Relaxed structures: Fm-3m KF(100) on I41/a SrWO4(001)

2 cells of KF(100) on 1 of SrWO4(001), with [010] along [100]; the film is strained by +2.5% and +2.5% in the plane and −0.7% along its normal. The learned potential PET-MAD placed the film on the substrate, for up to three pairs of terminations. DFT then relaxed up to 6 Å on each side of the interface, with the rest of the substrate held and the rest of the film rigid, and the same atoms of each slab alone.

The interface (14 F, 14 K, 28 O, 7 Sr and 7 W atoms), relaxed in r2SCAN+rVV10:
70
Lattice="5.4062 0 0 0 5.4062 0 0 0 51.2" pbc="T T F"
O 4.549 1.18 6.784
O 0.85 4.234 6.782
Sr 2.697 2.704 7.734
W 5.401 0.002 7.783
O 1.288 0.875 8.702
O 4.111 4.533 8.7
O 4.134 1.89 9.689
O 1.267 3.517 9.69
Sr 2.701 0 10.663
W 5.404 2.703 10.651
O 0.777 1.449 11.65
O 4.627 3.958 11.651
O 3.48 1.431 12.65
O 1.926 3.975 12.65
Sr 0 0 13.639
W 2.703 2.703 13.639
O 1.431 1.926 14.627
O 3.975 3.48 14.627
O 3.975 0.777 15.611
O 1.431 4.629 15.611
W 2.703 0 16.599
Sr 0 2.703 16.599
O 1.926 1.272 17.588
O 3.48 4.134 17.588
O 4.629 1.272 18.571
O 0.777 4.134 18.571
W 0 0 19.56
Sr 2.703 2.703 19.56
O 1.272 0.777 20.548
O 4.134 4.629 20.548
O 4.166 1.913 21.549
O 1.243 3.492 21.55
Sr 2.705 5.405 22.514
W 0.001 2.702 22.558
O 0.847 1.462 23.537
O 4.569 3.948 23.536
O 3.591 1.392 24.452
O 1.831 4.019 24.468
W 2.714 2.702 25.333
Sr 0.006 0.003 25.542
O 1.553 1.878 26.376
O 3.887 3.515 26.371
F 5.405 0.012 28.037
K 2.704 0.021 28.551
K 0.005 2.716 28.556
F 2.703 2.725 28.926
K 0.004 0.016 31.235
F 2.706 0.018 31.246
F 0.003 2.718 31.271
K 2.707 2.721 31.351
F 0.004 0.016 33.905
K 2.708 0.016 33.905
K 0.004 2.719 33.905
F 2.708 2.719 33.905
K 0.004 0.016 36.526
F 2.708 0.016 36.526
F 0.004 2.719 36.526
K 2.708 2.719 36.526
F 0.004 0.016 39.147
K 2.708 0.016 39.147
K 0.004 2.719 39.147
F 2.708 2.719 39.147
K 0.014 0.023 41.771
F 2.705 0.017 41.783
F 0.002 2.72 41.783
K 2.717 2.726 41.771
F 0.002 0.013 44.374
K 2.707 0.015 44.394
K 0.004 2.718 44.394
F 2.705 2.716 44.374

The strained slab of Fm-3m KF(100) alone (14 F and 14 K atoms), relaxed in r2SCAN+rVV10:
28
Lattice="5.4062 0 0 0 5.4062 0 0 0 28.8" pbc="T T F"
K 2.696 0.02 6.529
F 5.399 0.017 6.546
K 5.403 2.725 6.532
F 2.693 2.723 6.553
F 2.695 0.019 9.144
F 5.397 2.724 9.145
K 5.4 0.018 9.156
K 2.699 2.725 9.157
F 0.006 0.016 11.782
K 2.709 0.016 11.782
K 0.006 2.719 11.782
F 2.709 2.719 11.782
K 0.006 0.016 14.403
F 2.709 0.016 14.403
F 0.006 2.719 14.403
K 2.709 2.719 14.403
F 0.006 0.016 17.024
K 2.709 0.016 17.024
K 0.006 2.719 17.024
F 2.709 2.719 17.024
K 0.016 0.024 19.648
K 2.719 2.727 19.648
F 2.707 0.018 19.66
F 0.004 2.721 19.66
F 0.004 0.013 22.251
K 2.708 0.016 22.271
K 0.005 2.719 22.271
F 2.707 2.716 22.251
